Relaxed structures from a DFT study of interstitial C near the interface of SiO2 on the polar faces of 4H-SiC

They can include metastable forms and reference structures, such as a clean host or a free molecule. Learned potentials proposed many of the starting structures, and made any amorphous part.

A periodic cell (C92H8O63Si120, net moment 2 μB), relaxed in r2SCAN:
283
Lattice="11.0972 0 0 -0.4268 11.089 0 -0.8096 0.6209 25.9901" pbc="T T T"
C 4.039 4.628 0.459
C 4.913 1.633 0.634
C 0.92 5.285 0.631
C 3.146 7.623 0.583
C 10.831 0.11 0.75
C 7.936 1.035 0.725
C 1.867 2.377 0.742
C 7.014 3.878 0.742
C 6.137 6.863 0.662
C 8.256 9.023 0.69
C 2.3 10.555 0.74
C 9.982 3.045 0.754
C 9.148 6.061 0.788
C 0.162 8.286 0.787
C 5.284 9.823 0.751
Si 2.682 5.834 1.051
Si 3.609 2.898 1.214
Si 5.725 5.122 1.242
Si 6.574 2.173 1.34
Si 0.574 3.573 1.343
Si 7.826 7.318 1.338
Si 4.858 8.093 1.282
Si 1.88 8.811 1.322
Si 7.013 10.319 1.257
Si 1.442 0.657 1.364
Si 8.712 4.311 1.37
Si -0.256 6.574 1.393
Si 9.964 9.497 1.365
Si 4.015 11.04 1.35
Si 9.611 1.362 1.476
C 2.625 5.807 2.947
C 5.708 5.113 3.143
C 1.457 0.664 3.248
C 6.572 2.158 3.232
C 3.606 2.898 3.152
C 0.579 3.594 3.225
C 8.707 4.352 3.244
C 7.849 7.32 3.228
C 4.86 8.066 3.167
C 1.894 8.797 3.219
C 9.986 9.52 3.249
C 7.015 10.31 3.181
C 4.022 11.026 3.236
C 9.581 1.385 3.312
C -0.266 6.564 3.253
Si 4.317 6.306 3.556
Si 3.176 1.175 3.847
Si 5.292 3.411 3.838
Si 2.298 4.113 3.77
Si 7.414 5.596 3.847
Si 1.454 7.059 3.801
Si 6.568 8.569 3.83
Si 6.158 0.433 3.854
Si 0.189 1.886 3.902
Si 8.282 2.632 3.881
Si 10.42 4.836 3.87
Si 9.557 7.803 3.873
Si 3.603 9.283 3.86
Si 0.611 10.021 3.869
Si 8.713 10.751 3.888
C 3.921 6.191 5.281
C 2.271 4.053 5.703
C 7.545 5.584 5.746
C 1.389 7.088 5.717
C 6.66 8.65 5.736
C 6.175 0.434 5.755
C 3.193 1.18 5.755
C 0.188 1.876 5.782
C 8.302 2.631 5.769
C 5.324 3.422 5.756
C 10.459 4.837 5.757
C 9.569 7.825 5.76
C 3.631 9.29 5.771
C 0.636 10.029 5.767
C 8.749 10.777 5.774
C 4.99 6.513 6.069
Si 2.54 5.777 6.339
Si 1.488 0.669 6.397
Si 9.585 1.398 6.388
Si 6.591 2.149 6.386
Si 3.612 2.91 6.38
Si 0.612 3.588 6.375
Si 8.776 4.345 6.377
Si -0.269 6.585 6.365
Si 7.876 7.347 6.364
Si 1.912 8.783 6.381
Si 10.022 9.54 6.394
Si 7.057 10.331 6.402
Si 4.042 11.037 6.394
Si 5.927 5.057 6.484
Si 5.016 8.241 6.497
C 2.779 5.852 8.236
C -0.209 6.586 8.247
C 7.875 7.342 8.247
C 1.493 0.677 8.291
C 9.594 1.401 8.267
C 6.599 2.134 8.277
C 3.626 2.898 8.283
C 0.656 3.63 8.259
C 8.755 4.355 8.265
C 5.79 5.092 8.337
C 1.919 8.802 8.275
C 10.025 9.543 8.283
C 7.036 10.303 8.303
C 4.05 11.038 8.299
C 4.926 8.13 8.359
Si 9.173 6.117 8.843
Si 7.896 0.93 8.936
Si 4.896 1.668 8.95
Si 1.925 2.409 8.927
Si 10.059 3.111 8.87
Si 7.035 3.842 8.9
Si 4.057 4.617 8.913
Si 1.065 5.353 8.909
Si 6.191 6.847 8.931
Si 3.209 7.583 8.91
Si 0.209 8.306 8.903
Si 8.312 9.059 8.916
Si 2.346 10.531 8.92
Si -0.648 11.274 8.915
Si 5.335 9.833 8.981
C 10.072 3.103 10.732
C 7.015 3.844 10.739
C 9.176 6.126 10.694
C 7.899 0.933 10.849
C 1.926 2.418 10.837
C 4.054 4.623 10.829
C 1.07 5.353 10.822
C 6.188 6.841 10.821
C 3.21 7.575 10.825
C 0.209 8.304 10.798
C 8.312 9.055 10.815
C 2.345 10.533 10.812
C -0.65 11.283 10.81
C 4.898 1.665 10.884
C 5.331 9.813 10.871
Si 8.758 4.361 11.138
Si 1.49 0.684 11.422
Si 5.79 5.099 11.414
Si -0.24 6.571 11.411
Si 7.902 7.309 11.417
Si 1.913 8.807 11.428
Si 10.031 9.552 11.413
Si 9.607 1.434 11.475
Si 6.626 2.167 11.487
Si 3.617 2.915 11.512
Si 0.625 3.631 11.469
Si 2.783 5.855 11.465
Si 4.918 8.075 11.485
Si 7.044 10.293 11.474
Si 4.034 11.016 11.505
C 8.762 4.349 12.861
C 1.494 0.688 13.281
C 5.831 5.088 13.297
C -0.266 6.544 13.316
C 7.92 7.281 13.314
C 1.895 8.806 13.305
C 10.034 9.568 13.285
C 6.636 2.182 13.419
C 0.584 3.636 13.425
C 2.8 5.869 13.373
C 4.934 8.065 13.43
C 7.041 10.29 13.36
C 4.031 10.992 13.423
C 9.603 1.461 13.455
C 3.599 2.932 13.477
Si 7.655 5.447 13.83
Si 8.375 2.888 13.916
Si 10.218 4.804 13.882
Si 4.568 6.308 13.946
Si 1.439 7.084 13.912
Si 9.616 7.826 13.874
Si 0.636 10.056 13.902
Si 6.182 0.433 13.993
Si 3.178 1.16 13.984
Si 0.244 1.885 14.012
Si 5.362 3.42 13.99
Si 6.679 8.536 13.992
Si 8.749 10.787 13.959
Si 2.264 4.205 14.057
Si 3.569 9.226 14.053
C 8.74 4.418 15.184
H 1.279 7.159 15.359
O 9.56 7.959 15.506
O 0.689 10.224 15.55
O 6.05 0.42 15.607
O 2.97 1.044 15.616
O 5.514 3.63 15.624
O 4.794 6.169 15.579
O 7.005 8.572 15.625
O 8.756 10.529 15.592
O 0.443 1.672 15.674
O 2.005 4.489 15.673
O 3.329 8.948 15.669
Si 1.544 0.557 16.242
Si 8.504 9.018 16.158
H 8.718 4.459 16.27
Si 5.186 4.92 16.548
H 10.403 1.756 17.11
Si 2.398 5.135 17.115
O 2.439 6.752 17.117
Si 3.079 8.247 17.128
Si 6.22 0.745 17.165
O 7.446 1.785 17.311
O 3.879 4.575 17.436
O 6.274 5.285 17.68
O 8.762 8.965 17.727
O 4.885 1.452 17.768
O 4.544 8.176 17.794
O 1.229 11.511 17.843
O 6.086 10.406 17.888
O 10.01 1.527 17.965
O 2.091 9.109 18.079
O 1.489 4.573 18.329
Si 8.598 2.152 18.386
O 8.714 3.773 18.52
Si 5.577 9.064 18.649
O 8.945 6.479 18.7
Si 8.388 7.984 18.952
Si 1.472 10.327 18.953
O 6.777 8.063 19.059
Si 4.553 2.213 19.165
O 2.99 2.6 19.289
Si 5.881 5.037 19.276
O 5.488 3.481 19.433
Si 8.699 5.075 19.487
O 0.052 10.017 19.649
Si 1.872 3.696 19.655
O 8.137 1.447 19.77
H 4.831 5.931 19.753
O 4.838 9.548 19.986
O 0.52 2.982 20.194
O 7.23 5.23 20.152
O 2.492 10.666 20.187
O 4.957 1.159 20.314
O 9.045 8.575 20.29
O 9.805 4.865 20.638
Si 4.046 10.757 20.684
Si 10.081 9.694 20.818
O 2.414 4.655 20.874
Si 8.649 1.163 21.271
Si -0.526 3.591 21.288
O 9.235 10.985 21.303
O 9.504 2.472 21.716
O 1.009 6.69 21.747
O -0.239 9.036 22.079
O 7.334 0.928 22.206
Si 1.625 5.247 22.168
O 4.513 10.648 22.232
O 0.395 4.206 22.495
Si 0.152 7.631 22.749
Si 5.61 11.519 23.066
O 9.899 6.808 23.167
O 2.513 5.515 23.493
O 5.198 1.564 23.818
O 1.104 7.897 24.041
O 8.748 4.449 24.059
O 4.1 3.695 24.191
O 3.909 8.181 24.234
O 6.652 8.259 24.244
O 9.725 2.03 24.3
O 5.066 5.992 24.276
O 2.348 10.114 24.292
O 8.696 10.37 24.323
O 6.152 10.665 24.312
O -0.023 11.255 24.317
O 2.605 1.585 24.355
Si 9.504 5.87 24.42
Si 3.67 5.17 24.576
Si 4.059 2.205 24.737
Si 2.412 8.562 24.731
Si 5.3 7.518 24.784
Si 7.301 9.669 24.826
Si 1.478 11.32 24.885
Si 9.609 11.629 24.875
Si 8.75 3.119 25.021
O -0.183 5.62 25.215
O 7.405 2.133 25.314
O 8.481 6.755 25.324
H 0.985 3.004 25.636
H 6.247 4.466 25.639
H 4.447 10.478 25.65
H -0.663 8.872 25.681

A periodic cell (C92H8O63Si120, charge -1, net moment 1 μB), relaxed in r2SCAN:
283
Lattice="11.0972 0 0 -0.4268 11.089 0 -0.8096 0.6209 25.9901" pbc="T T T"
C 4.14 4.609 0.29
C 0.93 5.288 0.422
C 3.183 7.672 0.517
C 4.939 1.667 0.641
Si 2.729 5.824 0.666
C 6.165 6.877 0.66
C 8.288 9.039 0.708
C 2.328 10.573 0.743
C 10.86 0.135 0.768
C 7.958 1.054 0.752
C 1.898 2.403 0.77
C 10.019 3.076 0.77
C 7.037 3.91 0.791
C 9.19 6.078 0.807
C 0.193 8.309 0.789
C 5.306 9.826 0.787
Si 3.621 2.968 1.238
Si 5.717 5.15 1.258
Si 7.859 7.329 1.348
Si 4.87 8.08 1.31
Si 1.909 8.815 1.321
Si 7.036 10.334 1.276
Si 1.475 0.686 1.384
Si 6.595 2.195 1.363
Si 0.656 3.648 1.367
Si 8.748 4.33 1.397
Si -0.173 6.572 1.363
Si 9.998 9.516 1.38
Si 4.041 11.067 1.357
Si 9.642 1.394 1.492
C 2.57 5.32 2.319
C 3.648 2.885 3.192
C 5.705 5.132 3.192
C 7.879 7.326 3.234
C 4.889 8.078 3.212
C 1.912 8.819 3.228
C 7.04 10.323 3.199
C 4.043 11.039 3.245
C 1.477 0.685 3.269
C 9.603 1.395 3.332
C 6.599 2.168 3.253
C 0.589 3.614 3.274
C 8.738 4.371 3.272
C -0.188 6.572 3.259
C 10.009 9.53 3.263
C 2.778 5.925 3.61
Si 2.339 4.128 3.805
Si 6.598 8.585 3.835
Si 6.174 0.442 3.866
Si 3.202 1.187 3.87
Si 0.206 1.912 3.924
Si 8.305 2.644 3.896
Si 5.304 3.4 3.863
Si 10.458 4.853 3.901
Si 7.431 5.598 3.85
Si 4.499 6.383 3.939
Si 9.598 7.8 3.871
Si 3.614 9.308 3.867
Si 0.631 10.044 3.878
Si 8.732 10.76 3.899
Si 1.476 7.133 3.965
C 6.593 8.573 5.747
C 6.173 0.423 5.768
C 3.191 1.164 5.781
C 0.198 1.895 5.809
C 8.302 2.637 5.785
C 5.313 3.391 5.774
C 2.333 4.074 5.799
C 10.452 4.858 5.792
C 7.446 5.598 5.756
C 4.493 6.36 5.823
C 1.468 7.108 5.84
C 9.587 7.808 5.772
C 3.612 9.301 5.779
C 0.627 10.037 5.785
C 8.727 10.759 5.788
Si 1.484 0.674 6.414
Si 9.583 1.399 6.397
Si 6.587 2.146 6.391
Si 3.606 2.888 6.417
Si 0.648 3.622 6.41
Si 8.736 4.367 6.384
Si 5.744 5.113 6.404
Si 2.758 5.824 6.387
Si -0.225 6.585 6.411
Si 7.867 7.331 6.367
Si 4.896 8.079 6.413
Si 1.908 8.815 6.43
Si 10.015 9.534 6.402
Si 7.02 10.284 6.404
Si 4.04 11.026 6.404
C 1.482 0.675 8.314
C 9.579 1.394 8.279
C 6.587 2.129 8.284
C 3.624 2.881 8.326
C 0.636 3.629 8.297
C 8.731 4.36 8.273
C 5.737 5.11 8.288
C 2.76 5.843 8.308
C -0.22 6.584 8.288
C 7.864 7.335 8.256
C 4.893 8.077 8.308
C 1.912 8.811 8.32
C 10.014 9.538 8.298
C 7.018 10.283 8.306
C 4.041 11.024 8.312
Si 7.878 0.92 8.934
Si 1.912 2.406 8.947
Si 10.038 3.109 8.877
Si 6.998 3.857 8.868
Si 4.035 4.61 8.943
Si 1.054 5.348 8.935
Si 9.159 6.115 8.856
Si 6.168 6.835 8.915
Si 3.19 7.568 8.94
Si 0.199 8.305 8.926
Si 8.3 9.048 8.919
Si 5.314 9.791 8.95
Si 2.336 10.533 8.943
Si -0.661 11.27 8.925
Si 4.889 1.654 8.965
C 10.048 3.095 10.744
C 6.988 3.846 10.723
C 9.159 6.119 10.709
C 6.169 6.831 10.818
C 0.194 8.299 10.821
C 8.298 9.046 10.823
C 2.33 10.53 10.835
C -0.666 11.276 10.825
C 7.881 0.922 10.853
C 4.886 1.65 10.9
C 1.909 2.411 10.86
C 4.04 4.611 10.857
C 1.052 5.345 10.852
C 3.194 7.571 10.852
C 5.313 9.788 10.858
Si 8.732 4.354 11.138
Si 1.474 0.678 11.438
Si 5.773 5.093 11.42
Si -0.258 6.563 11.425
Si 7.883 7.301 11.419
Si 1.898 8.802 11.445
Si 10.015 9.545 11.424
Si 9.588 1.426 11.479
Si 6.609 2.163 11.481
Si 3.604 2.901 11.524
Si 0.604 3.622 11.481
Si 2.766 5.846 11.481
Si 4.903 8.062 11.49
Si 7.024 10.28 11.467
Si 4.024 11 11.507
C 8.74 4.339 12.864
C 1.477 0.677 13.299
C 5.817 5.08 13.306
C -0.285 6.534 13.332
C 7.902 7.272 13.32
C 1.878 8.797 13.323
C 10.017 9.559 13.299
C 6.622 2.174 13.42
C 0.565 3.625 13.44
C 2.784 5.86 13.39
C 4.92 8.054 13.44
C 7.023 10.278 13.361
C 4.019 10.979 13.43
C 9.585 1.452 13.467
C 3.585 2.919 13.491
Si 7.638 5.439 13.836
Si 8.357 2.879 13.919
Si 10.197 4.793 13.887
Si 1.421 7.073 13.926
Si 9.598 7.816 13.881
Si 0.619 10.045 13.917
Si 6.169 0.424 13.991
Si 3.165 1.146 13.991
Si 0.227 1.874 14.025
Si 5.348 3.41 13.994
Si 4.554 6.297 13.955
Si 6.663 8.526 13.996
Si 8.73 10.778 13.964
Si 2.25 4.193 14.062
Si 3.556 9.215 14.059
C 8.722 4.408 15.188
H 1.26 7.148 15.373
O 9.541 7.948 15.515
O 6.045 0.414 15.607
O 2.962 1.027 15.626
O 5.503 3.617 15.631
O 4.785 6.159 15.589
O 6.988 8.562 15.633
O 0.672 10.211 15.567
O 8.734 10.52 15.6
O 0.434 1.66 15.69
O 2 4.473 15.68
O 3.323 8.939 15.678
Si 8.487 9.007 16.164
Si 1.537 0.543 16.252
H 8.703 4.449 16.274
Si 5.179 4.908 16.555
H 10.398 1.732 17.108
Si 2.392 5.122 17.116
O 2.432 6.739 17.127
Si 3.081 8.231 17.131
Si 6.222 0.726 17.165
O 7.443 1.771 17.317
O 3.873 4.568 17.447
O 6.271 5.268 17.686
O 8.754 8.949 17.732
O 4.887 1.421 17.781
O 4.553 8.148 17.784
O 6.097 10.382 17.878
O 1.234 11.496 17.853
O 10.006 1.505 17.964
O 2.105 9.095 18.093
O 1.473 4.548 18.316
Si 8.598 2.133 18.39
O 8.718 3.755 18.521
Si 5.58 9.043 18.638
O 8.944 6.458 18.707
Si 8.39 7.965 18.958
Si 1.478 10.312 18.962
O 6.778 8.045 19.067
Si 4.55 2.19 19.172
O 2.987 2.581 19.276
Si 5.882 5.015 19.282
O 5.486 3.458 19.434
Si 8.703 5.053 19.493
Si 1.865 3.675 19.639
O 0.05 9.999 19.64
O 8.137 1.432 19.775
H 4.836 5.909 19.765
O 4.823 9.533 19.959
O 0.518 2.954 20.18
O 7.233 5.204 20.156
O 2.489 10.647 20.204
O 4.945 1.143 20.329
O 9.054 8.553 20.293
O 9.81 4.838 20.642
Si 4.05 10.733 20.691
O 2.407 4.648 20.84
Si 10.089 9.675 20.819
Si 8.651 1.142 21.277
Si -0.514 3.563 21.288
O 9.235 10.963 21.295
O 9.516 2.446 21.716
O 0.992 6.656 21.766
O -0.211 9.03 22.068
O 7.336 0.909 22.204
Si 1.643 5.221 22.16
O 4.555 10.591 22.22
O 0.42 4.169 22.483
Si 0.149 7.622 22.76
O 9.844 6.857 23.136
Si 5.624 11.48 23.077
O 2.598 5.465 23.433
O 5.171 1.475 23.832
O 8.634 4.46 24.035
O 1.146 7.908 24.019
O 4.277 3.672 24.086
O 5.152 6.042 24.182
O 3.95 8.225 24.203
O 6.697 8.284 24.245
O 2.351 10.181 24.228
O 9.713 2.068 24.316
O 8.733 10.4 24.34
O 6.191 10.667 24.331
O -0.003 11.323 24.319
O 2.614 1.661 24.38
Si 9.41 5.88 24.359
Si 3.811 5.137 24.476
Si 4.099 2.228 24.745
Si 2.453 8.636 24.687
Si 5.334 7.546 24.77
Si 7.347 9.683 24.849
Si 1.5 11.377 24.889
Si 9.629 11.675 24.897
Si 8.737 3.156 25.043
O -0.281 5.526 25.074
O 7.397 2.164 25.337
O 8.474 6.777 25.335
H 1.006 3.039 25.666
H 6.264 4.504 25.687
H -0.635 8.909 25.682
H 4.47 10.466 25.684

A periodic cell (C92H8O63Si120, charge -1, net moment 1 μB), relaxed in r2SCAN:
283
Lattice="11.0972 0 0 -0.4268 11.089 0 -0.8096 0.6209 25.9901" pbc="T T T"
C 4.097 4.6 0.44
C 4.95 1.617 0.627
C 3.186 7.613 0.587
C 7.975 1.025 0.732
C 1.9 2.371 0.748
C 0.988 5.288 0.679
C 6.167 6.848 0.682
C 8.289 9.015 0.7
C 2.331 10.555 0.735
C 10.863 0.099 0.759
C 10.028 3.041 0.773
C 7.054 3.873 0.762
C 9.19 6.053 0.792
C 0.192 8.281 0.781
C 5.315 9.8 0.776
Si 2.791 5.816 1.092
Si 3.645 2.882 1.214
Si 6.611 2.16 1.339
Si 5.753 5.108 1.272
Si 7.862 7.307 1.35
Si 4.879 8.067 1.322
Si 1.911 8.809 1.316
Si 7.043 10.306 1.271
Si 1.473 0.652 1.378
Si 0.624 3.577 1.371
Si 8.754 4.307 1.386
Si -0.216 6.569 1.402
Si 9.998 9.486 1.385
Si 4.044 11.027 1.354
Si 9.647 1.355 1.491
C 2.804 5.79 2.974
C 3.64 2.875 3.142
C 6.608 2.136 3.227
C 5.749 5.091 3.173
C -0.223 6.558 3.244
C 7.88 7.314 3.228
C 4.876 8.054 3.209
C 1.918 8.799 3.189
C 7.037 10.3 3.19
C 4.039 11.017 3.235
C 1.473 0.658 3.254
C 9.612 1.384 3.326
C 0.634 3.611 3.252
C 8.753 4.35 3.259
C 10.005 9.516 3.266
Si 1.53 7.03 3.744
Si 3.188 1.163 3.846
Si 5.323 3.373 3.827
Si 2.369 4.126 3.785
Si 7.451 5.589 3.844
Si 4.446 6.31 3.786
Si 6.583 8.557 3.831
Si 6.17 0.416 3.854
Si 0.223 1.902 3.914
Si 8.309 2.631 3.883
Si 10.469 4.862 3.883
Si 9.601 7.801 3.908
Si 3.588 9.28 3.856
Si 0.623 9.998 3.906
Si 8.729 10.748 3.898
C 1.9 6.646 5.435
C 5.331 3.363 5.738
C 2.398 4.021 5.72
C 7.466 5.595 5.743
C 4.554 6.293 5.714
C 0.927 7.629 5.692
C 6.511 8.583 5.735
C 6.15 0.416 5.752
C 3.185 1.146 5.757
C 0.178 1.978 5.792
C 8.297 2.651 5.768
C 10.455 4.924 5.772
C 9.405 7.881 5.782
C 3.535 9.287 5.763
C 0.539 10.212 5.792
C 8.685 10.792 5.78
Si 1.451 0.768 6.411
Si 9.572 1.423 6.381
Si 6.591 2.132 6.372
Si 3.644 2.835 6.381
Si 0.653 3.69 6.37
Si 8.749 4.381 6.368
Si 5.786 5.082 6.356
Si 2.947 5.662 6.409
Si -0.406 6.7 6.412
Si 7.766 7.352 6.369
Si 4.824 8.051 6.359
Si 1.78 8.992 6.439
Si 9.964 9.578 6.398
Si 6.987 10.283 6.39
Si 4.018 11.003 6.385
C 1.47 0.707 8.311
C 9.571 1.409 8.263
C 6.58 2.131 8.265
C 3.619 2.884 8.294
C 0.643 3.652 8.259
C 8.727 4.368 8.256
C 5.73 5.108 8.252
C 2.768 5.836 8.293
C -0.25 6.6 8.281
C 7.828 7.34 8.256
C 4.865 8.066 8.266
C 1.889 8.84 8.32
C 9.99 9.557 8.293
C 6.998 10.288 8.291
C 4.025 11.026 8.294
Si 6.993 3.86 8.845
Si 9.134 6.125 8.85
Si 7.869 0.925 8.917
Si 4.883 1.653 8.944
Si 1.907 2.426 8.934
Si 10.038 3.124 8.852
Si 4.04 4.605 8.937
Si 1.039 5.367 8.898
Si 6.141 6.835 8.898
Si 3.169 7.582 8.905
Si 0.177 8.323 8.909
Si 8.278 9.056 8.909
Si 5.293 9.787 8.922
Si 2.321 10.554 8.94
Si -0.673 11.286 8.914
C 10.044 3.11 10.722
C 6.978 3.855 10.703
C 9.14 6.131 10.7
C 7.871 0.931 10.836
C 1.901 2.429 10.847
C 4.034 4.615 10.845
C 1.041 5.361 10.824
C 6.147 6.837 10.802
C 3.176 7.58 10.826
C 0.176 8.313 10.808
C 8.282 9.055 10.812
C 5.297 9.791 10.836
C 2.317 10.548 10.829
C -0.677 11.289 10.814
C 4.875 1.658 10.882
Si 8.723 4.364 11.12
Si 1.461 0.695 11.426
Si 5.764 5.099 11.406
Si -0.271 6.577 11.406
Si 7.863 7.311 11.405
Si 1.882 8.814 11.427
Si 9.999 9.557 11.41
Si 7.008 10.288 11.45
Si 9.579 1.439 11.462
Si 6.599 2.172 11.462
Si 3.595 2.909 11.513
Si 0.596 3.641 11.464
Si 2.753 5.856 11.459
Si 4.884 8.068 11.471
Si 4.013 11.009 11.492
C 8.729 4.347 12.847
C 1.466 0.691 13.287
C 5.807 5.088 13.291
C -0.297 6.545 13.315
C 7.887 7.282 13.306
C 1.866 8.808 13.308
C 10.004 9.571 13.285
C 7.01 10.289 13.345
C 6.611 2.184 13.402
C 0.555 3.639 13.426
C 2.773 5.869 13.373
C 4.906 8.063 13.422
C 4.01 10.99 13.418
C 9.575 1.464 13.451
C 3.575 2.929 13.481
Si 7.627 5.448 13.819
Si 8.346 2.888 13.903
Si 10.186 4.805 13.87
Si 4.543 6.307 13.938
Si 1.409 7.084 13.909
Si 9.584 7.826 13.865
Si 0.606 10.056 13.902
Si 8.718 10.789 13.948
Si 6.159 0.435 13.978
Si 3.154 1.156 13.979
Si 0.216 1.887 14.011
Si 5.339 3.42 13.98
Si 6.649 8.537 13.98
Si 3.545 9.225 14.044
Si 2.239 4.205 14.053
C 8.71 4.419 15.172
H 1.252 7.156 15.358
O 9.526 7.958 15.499
O 6.048 0.435 15.596
O 2.952 1.036 15.615
O 5.5 3.628 15.617
O 4.777 6.169 15.573
O 6.974 8.575 15.618
O 0.661 10.222 15.553
O 8.72 10.532 15.585
O 0.423 1.673 15.677
O 1.991 4.485 15.675
O 3.316 8.95 15.666
Si 8.473 9.019 16.148
Si 1.525 0.554 16.239
H 8.69 4.461 16.258
Si 5.176 4.92 16.538
H 10.392 1.753 17.091
Si 2.39 5.135 17.111
O 2.43 6.752 17.115
Si 3.075 8.245 17.12
Si 6.216 0.744 17.155
O 7.437 1.786 17.324
O 3.872 4.577 17.433
O 6.268 5.284 17.669
O 8.744 8.963 17.717
O 4.878 1.442 17.762
O 4.543 8.169 17.783
O 1.22 11.508 17.841
O 6.082 10.401 17.872
O 10.007 1.528 17.951
O 2.097 9.109 18.081
O 1.486 4.575 18.331
Si 8.6 2.15 18.389
O 8.717 3.772 18.523
Si 5.572 9.061 18.636
O 8.943 6.48 18.706
Si 8.383 7.986 18.948
Si 1.475 10.327 18.951
O 6.771 8.061 19.057
Si 4.549 2.208 19.157
O 2.985 2.593 19.275
Si 5.877 5.034 19.264
O 5.483 3.478 19.418
Si 8.699 5.074 19.491
O 0.057 10.006 19.643
Si 1.874 3.694 19.652
H 4.828 5.928 19.744
O 8.156 1.443 19.776
O 4.83 9.55 19.969
O 7.224 5.225 20.145
O 0.519 2.987 20.192
O 2.493 10.67 20.186
O 4.957 1.16 20.309
O 9.04 8.585 20.283
O 9.801 4.865 20.646
Si 4.051 10.758 20.683
Si 10.092 9.684 20.82
O 2.434 4.642 20.868
Si 8.669 1.157 21.279
Si -0.517 3.596 21.297
O 9.262 10.984 21.306
O 9.517 2.472 21.723
O 1.051 6.684 21.742
O -0.222 9.015 22.067
O 7.352 0.911 22.201
Si 1.66 5.239 22.172
O 4.533 10.638 22.222
O 0.418 4.207 22.491
Si 0.198 7.624 22.754
Si 5.633 11.497 23.071
O 9.96 6.789 23.182
O 2.56 5.494 23.485
O 5.227 1.542 23.82
O 1.161 7.905 24.026
O 8.833 4.436 24.072
O 4.152 3.678 24.168
O 3.955 8.178 24.238
O 2.632 1.582 24.344
O 9.775 2.019 24.309
O 5.108 5.986 24.272
O 6.693 8.241 24.266
O 2.394 10.114 24.302
O 8.722 10.366 24.326
O 6.178 10.638 24.306
O 0.01 11.234 24.317
Si 9.579 5.86 24.449
Si 3.721 5.15 24.575
Si 4.089 2.194 24.737
Si 2.461 8.559 24.745
Si 5.335 7.505 24.806
Si 7.334 9.657 24.841
Si 1.511 11.317 24.889
Si 9.646 11.615 24.889
Si 8.808 3.109 25.041
O -0.101 5.642 25.243
O 7.458 2.123 25.318
O 8.525 6.732 25.326
H 1.003 3.005 25.643
H 6.286 4.476 25.658
H -0.652 8.872 25.676
H 4.474 10.434 25.674
